Relaxed surfaces of Hf6ON (R-3)

Miller indices refer to the conventional cell with roughly a = 5.6 Å, c = 15.5 Å. A slab's termination, or an adsorbate's site, needn't be the most stable one. Unless it was free, the lattice is the bulk crystal's, which may come from another functional.

A (2-1-13) slab (30 Hf, 5 N and 5 O atoms), relaxed in r2SCAN+rVV10 with the first 16 atoms held:
40
Lattice="6.0525 0 0 2.5379 9.2587 0 0 0 26.2153" pbc="T T F"
Hf 4.462 3.704 10.947
Hf 5.315 6.87 10.919
Hf 3.658 0.675 10.993
N 5.564 1.793 11.159
Hf 1.418 2.911 11.324
Hf 2.299 5.975 11.398
Hf 3.151 9.141 11.37
O 5.076 8.563 12.378
Hf 5.315 1.893 13.358
Hf 6.196 4.957 13.432
Hf 7 7.985 13.386
N 2.05 6.074 13.598
Hf 2.299 0.997 13.837
Hf 3.151 4.164 13.81
Hf 3.956 7.192 13.763
O 5.076 3.586 14.817
O 2.551 9.222 7.759
N 5.523 6.732 8.536
Hf 4.338 8.6 8.498
Hf 3.659 5.61 8.637
Hf 2.742 2.518 8.679
Hf 5.782 1.647 8.941
Hf 7.432 7.857 8.852
Hf 6.676 4.906 8.951
O 2.51 4.292 9.946
Hf 0.944 3.007 15.828
Hf 1.804 6.168 15.792
Hf 2.702 9.237 15.886
N 2.071 1.109 16.054
Hf 3.99 2.198 16.226
Hf 4.844 5.271 16.259
Hf 5.713 8.45 16.268
O 7.645 7.847 17.258
Hf 1.817 1.153 18.235
Hf 2.684 4.337 18.22
Hf 3.512 7.23 18.208
Hf 4.935 0.345 18.613
Hf 5.72 3.456 18.581
N 4.636 5.371 18.637
Hf 6.524 6.483 18.576

A (11-23) slab (30 Hf, 5 N and 5 O atoms), relaxed in r2SCAN+rVV10 with the first 16 atoms held:
40
Lattice="6.0525 0 0 2.5379 9.2587 0 0 0 26.2105" pbc="T T F"
N 6.541 8.161 11.393
Hf 3.753 5.557 12.406
Hf 4.635 8.715 12.378
Hf 2.901 2.542 12.452
O 0.977 1.391 12.613
Hf 5.105 0.241 12.774
Hf 5.909 3.326 12.848
Hf 6.79 6.484 12.82
N 4.003 3.88 13.832
Hf 1.215 1.276 14.845
Hf 2.097 4.434 14.817
Hf 2.901 7.519 14.891
O 7.029 6.369 15.052
Hf 5.105 5.218 15.213
Hf 4.252 2.203 15.259
Hf 5.909 8.303 15.287
O 3.558 0.667 7.548
Hf 6.376 4.861 7.586
Hf 5.488 1.809 7.652
Hf 7.193 7.966 7.651
Hf 2.413 2.576 8.007
Hf 3.26 5.736 7.951
Hf 4.11 8.871 8.004
N 6.561 3.158 8.944
Hf 4.648 3.729 9.932
Hf 3.76 0.562 9.961
Hf 5.476 6.811 9.99
O 3.532 5.678 10.154
Hf 1.6 4.526 10.307
Hf 0.751 1.5 10.391
Hf 2.393 7.602 10.413
N 3.996 8.859 16.255
Hf 5.64 0.171 17.236
Hf 6.443 3.159 17.306
Hf 7.198 6.422 17.293
Hf 2.583 0.895 17.565
Hf 4.219 7.184 17.586
O 4.505 2.02 17.713
Hf 3.491 3.968 17.693
N 1.647 4.594 17.99

A (10-11) slab (36 Hf, 6 N and 6 O atoms), relaxed in r2SCAN+rVV10:
48
Lattice="6.0525 0 0 -0.9766 9.855 0 0 0 28.7489" pbc="T T F"
O 0.231 0.356 7.652
Hf 5.729 2.243 8.017
Hf 2.022 6.995 8.034
Hf 4.646 5.202 8.738
Hf 1.028 9.851 8.665
Hf 4.015 9.222 9.087
Hf 1.489 4.446 9.471
N 5.498 3.429 9.717
N 2.041 8.255 9.747
Hf 3.631 2.271 10.183
Hf 0.125 7.236 10.294
Hf 0.584 1.808 10.922
Hf 3.158 6.727 10.887
Hf 5.299 4.539 11.636
Hf 1.86 9.467 11.598
O 2.533 1.805 12.071
O 5.069 6.755 12.126
Hf 2.268 3.994 12.506
Hf 4.828 8.957 12.512
Hf 4.473 1.814 13.236
Hf 0.958 6.739 13.256
Hf 1.418 1.304 13.954
Hf 3.951 6.232 13.958
N 5.564 0.252 14.374
N 2.05 5.179 14.374
Hf 0.148 4.126 14.791
Hf 2.681 9.054 14.794
Hf 3.141 3.619 15.493
Hf -0.374 8.544 15.513
Hf 5.324 1.401 16.236
Hf 1.831 6.364 16.243
O 5.083 3.603 16.623
O 1.566 8.553 16.677
Hf 4.853 5.819 17.112
Hf 2.239 0.891 17.15
Hf 3.516 8.55 17.827
Hf 0.942 3.631 17.862
Hf 3.975 3.122 18.455
Hf 0.469 8.087 18.566
N 2.059 2.103 19.002
N 4.653 6.929 19.032
Hf 2.61 5.912 19.278
Hf 0.084 1.136 19.661
Hf 5.506 5.156 20.011
Hf 3.071 0.507 20.084
Hf 2.077 3.363 20.714
Hf 4.423 8.115 20.732
O 4.845 0.147 21.097

A (2-1-19) slab (48 Hf, 8 N and 8 O atoms), relaxed in r2SCAN+rVV10 with the first 24 atoms held:
64
Lattice="9.6002 0 0 -1.6 9.7732 0 0 0 26.5523" pbc="T T F"
N 8 1.007 11.142
Hf 1.57 9.29 11.724
Hf 4.849 9.316 11.741
Hf 7.982 9.361 11.768
O 4.8 7.073 11.87
Hf 1.618 4.785 11.972
Hf 4.752 4.829 12
Hf 8.03 4.856 12.016
N 3.2 3.365 12.599
Hf 1.648 1.901 13.198
Hf 4.782 1.945 13.225
Hf 7.97 1.874 13.181
O 0 9.43 13.327
Hf 6.418 7.142 13.429
Hf -0.048 7.187 13.456
Hf 3.23 7.214 13.473
N 8 5.723 14.055
Hf 3.17 4.232 14.638
Hf -0.018 4.303 14.682
Hf 6.449 4.258 14.654
O 6.4 2.015 14.784
Hf 1.618 9.5 14.886
Hf 4.752 9.544 14.913
Hf 8.03 9.571 14.93
Hf 7.882 7.499 7.739
Hf 1.642 7.513 7.803
O 7.977 9.523 7.762
Hf 4.815 7.396 7.924
N 6.399 5.881 8.121
Hf 4.935 4.379 8.788
Hf 7.98 4.635 8.924
Hf 1.724 4.702 8.945
Hf 1.592 0.012 9.036
Hf 4.718 0.175 9.047
O 4.791 2.323 9.029
Hf 8.06 0.11 9.105
N 1.602 8.432 9.735
Hf 0.038 6.946 10.275
Hf 6.406 6.933 10.311
Hf 3.161 7.018 10.332
O 0.012 4.68 10.373
Hf 6.446 2.45 10.502
Hf -0.021 2.455 10.593
Hf 3.22 2.491 10.558
N 3.208 8.076 15.51
Hf 1.628 6.636 16.092
Hf 7.975 6.583 16.1
Hf 4.745 6.641 16.16
Hf 8.033 2.073 16.349
Hf 4.822 2.159 16.342
O 1.598 4.394 16.284
Hf 1.547 2.129 16.36
N -0.009 0.648 16.918
Hf 3.155 9.008 17.53
O 6.409 6.759 17.625
Hf 6.496 8.903 17.61
Hf 0 9.046 17.564
Hf -0.092 4.371 17.72
Hf 3.21 4.425 17.753
Hf 6.257 4.673 17.853
N 4.802 3.172 18.512
Hf 3.269 1.598 18.828
Hf 6.346 1.637 18.778
Hf 0.005 1.507 18.875

A (2-1-16) slab (36 Hf, 6 N and 6 O atoms), relaxed in r2SCAN+rVV10:
48
Lattice="8.2069 0 0 -3.7433 8.8403 0 0 0 25.1018" pbc="T T F"
Hf 2.407 2.894 7.636
N 0.259 3.577 7.691
Hf 1.006 5.613 7.747
Hf -0.079 8.652 7.695
O 4.378 3.619 7.924
Hf 6.38 4.291 8.079
Hf -0.394 1.6 8.236
Hf -2.804 7.37 8.289
Hf 4.92 2.036 9.366
Hf 3.654 5.024 9.432
Hf 2.385 8.002 9.423
O -3.739 8.831 9.664
N 4.115 0.024 9.78
Hf 2.074 0.852 10.029
Hf 0.778 3.811 10.039
Hf -0.414 6.821 10.069
Hf 7.434 1.367 11.328
Hf 6.122 4.392 11.295
Hf 4.871 7.267 11.272
O -0.038 5.189 11.585
N 4.087 5.219 11.605
Hf 4.523 0.216 11.905
Hf 2.057 6.029 11.926
Hf 3.322 3.178 11.959
Hf 0.421 3.619 13.143
Hf 1.686 0.769 13.176
Hf -0.78 6.582 13.197
N -0.344 1.579 13.497
O 3.781 1.609 13.517
Hf 5.828 2.405 13.806
Hf 4.516 5.43 13.774
Hf 3.336 8.371 13.829
Hf 0.414 8.817 15.033
Hf 2.966 2.986 15.063
Hf 1.669 5.946 15.073
N -0.371 6.774 15.322
O 3.739 6.807 15.438
Hf 0.089 1.774 15.67
Hf -1.176 4.762 15.736
Hf -2.385 7.636 15.679
Hf 2.804 8.268 16.813
Hf 4.137 5.197 16.866
Hf 5.57 2.507 17.022
O -0.634 3.179 17.178
Hf 2.737 1.185 17.355
N 3.485 3.221 17.411
Hf 0.079 6.986 17.406
Hf 1.337 3.904 17.466

A (12-32) slab (72 Hf, 12 N and 12 O atoms), relaxed in r2SCAN+rVV10:
96
Lattice="8.2069 0 0 -2.1607 18.8611 0 0 0 25.5959" pbc="T T F"
O -2.033 18.606 7.63
Hf 5.757 16.647 7.838
Hf 2.721 7.338 7.94
Hf 2.767 4.228 8.037
Hf 5.887 13.481 7.994
N 4.076 0.059 8.164
Hf -0.095 18.556 8.424
Hf 5.309 5.999 8.533
Hf 0.175 15.398 8.501
Hf 5.1 9.063 8.591
Hf 4.562 1.865 8.921
Hf 2.804 17.268 8.87
Hf -0.332 7.925 9.041
Hf -0.629 11.053 9.029
O 2.215 15.103 9.112
O 7.362 5.781 9.195
N 6.368 15.098 9.266
Hf 7.488 0.526 9.398
N 3.307 5.773 9.357
Hf 7.12 3.637 9.626
Hf 2.202 9.793 9.637
Hf 1.914 12.971 9.608
Hf 4.299 14.866 10.045
Hf 1.243 5.571 10.126
Hf 1.732 2.386 10.203
Hf 4.755 11.756 10.217
Hf -1.013 13.649 10.724
Hf -1.426 16.723 10.715
Hf 4.132 4.286 10.781
Hf 3.758 7.347 10.825
N 7.876 2.108 10.945
O 3.782 2.055 11.002
N 2.688 11.496 10.968
O 6.791 11.463 11.081
Hf 1.503 15.617 11.274
Hf 6.655 6.217 11.38
Hf 6.382 9.302 11.435
Hf 1.212 18.77 11.356
Hf 5.86 1.813 11.807
Hf 0.662 11.214 11.863
Hf 3.978 17.482 11.861
Hf 0.943 8.046 12.004
Hf 0.447 0.56 12.361
Hf 0.035 3.714 12.481
Hf 3.444 10.007 12.473
Hf 3.067 13.113 12.465
N 1.952 17.236 12.718
O 6.043 17.231 12.72
O 3.027 7.803 12.876
N 7.118 7.798 12.878
Hf 2.988 2.459 13.115
Hf 6.002 11.922 13.131
Hf 5.625 15.027 13.123
Hf 2.576 5.613 13.234
Hf -0.081 16.988 13.591
Hf 5.091 7.552 13.735
Hf 0.2 13.82 13.733
Hf 5.37 4.36 13.789
Hf -0.35 6.264 14.24
Hf 2.687 15.732 14.161
Hf 2.415 18.818 14.216
Hf -0.64 9.417 14.322
O 2.279 13.571 14.515
O 7.448 4.117 14.594
N 6.382 13.538 14.628
N 3.354 4.065 14.651
Hf 7.098 1.887 14.815
Hf 5.311 17.688 14.771
Hf 2.288 8.312 14.881
Hf 1.875 11.385 14.872
Hf 1.291 3.787 15.393
Hf 4.314 13.278 15.379
Hf 1.78 0.602 15.47
Hf 4.77 10.168 15.551
Hf 4.11 2.536 15.97
Hf -1.051 12.063 15.988
Hf -1.34 15.241 15.959
N 7.923 0.4 16.239
Hf 3.742 5.647 16.198
N 2.702 9.936 16.33
O 3.868 0.392 16.401
O 6.854 9.931 16.484
Hf 1.491 13.981 16.567
Hf 1.194 17.109 16.555
Hf 6.668 4.308 16.675
Hf 6.266 7.766 16.726
Hf 3.969 15.971 17.005
Hf 5.921 0.174 17.063
Hf 0.688 9.636 17.095
Hf 0.958 6.478 17.172
N 7.154 6.114 17.432
Hf 0.256 1.945 17.559
Hf 3.182 11.553 17.602
Hf -1.859 17.697 17.656
Hf 3.313 8.387 17.758
O 2.895 6.429 17.966

A (1 0 -1 10) slab (42 Hf, 7 N and 7 O atoms), relaxed in r2SCAN+rVV10 with the first 24 atoms held:
56
Lattice="5.5427 0 0 0 16.8048 0 0 0 26.7241" pbc="T T F"
Hf 1.809 3.47 11.422
Hf 0.931 11.886 11.437
O 0 0 11.662
N 2.771 8.402 11.662
Hf 4.612 4.918 11.887
Hf 3.734 13.335 11.902
Hf 1.893 6.505 12.397
Hf 0.878 14.87 12.395
Hf 4.58 8.04 12.889
Hf 3.702 16.457 12.905
O 2.771 4.57 13.13
N 0 12.973 13.13
Hf 0.962 1.1 13.37
Hf 1.841 9.489 13.354
Hf 3.65 2.635 13.862
Hf 4.664 11.075 13.864
Hf 0.931 4.222 14.372
Hf 1.809 12.61 14.357
N 2.771 0.738 14.597
O 0 9.141 14.597
Hf 3.734 5.671 14.837
Hf 4.612 14.059 14.822
Hf 0.878 7.206 15.33
Hf 1.893 15.646 15.331
Hf 1.12 16.502 7.72
Hf 3.723 1.1 8.169
Hf 0.947 2.679 8.552
N 2.874 15.945 8.74
Hf 3.768 4.17 9.037
Hf 0.905 5.68 9.505
Hf 2.019 14.17 9.557
Hf 4.684 15.655 9.943
Hf 3.642 7.303 9.997
N 0.017 3.823 10.226
O 2.584 12.214 10.212
Hf 1.859 0.375 10.456
Hf 0.911 8.744 10.522
Hf 4.688 1.941 10.925
Hf 3.534 10.329 10.85
Hf 4.601 0.399 15.842
Hf 3.692 8.784 15.828
N 0.003 5.333 16.033
O 2.703 13.763 16.119
Hf 1.801 1.838 16.253
Hf 0.968 10.256 16.282
Hf 3.558 11.852 16.715
Hf 4.701 3.403 16.76
O 0.006 1.596 17.236
Hf 0.892 13.171 17.155
Hf 1.828 5.025 17.275
N 2.788 9.949 17.468
Hf 4.577 6.436 17.721
Hf 1.942 8.005 18.287
Hf 4.652 9.525 18.538
O 2.783 6.172 18.696
Hf 1.87 10.947 19.053
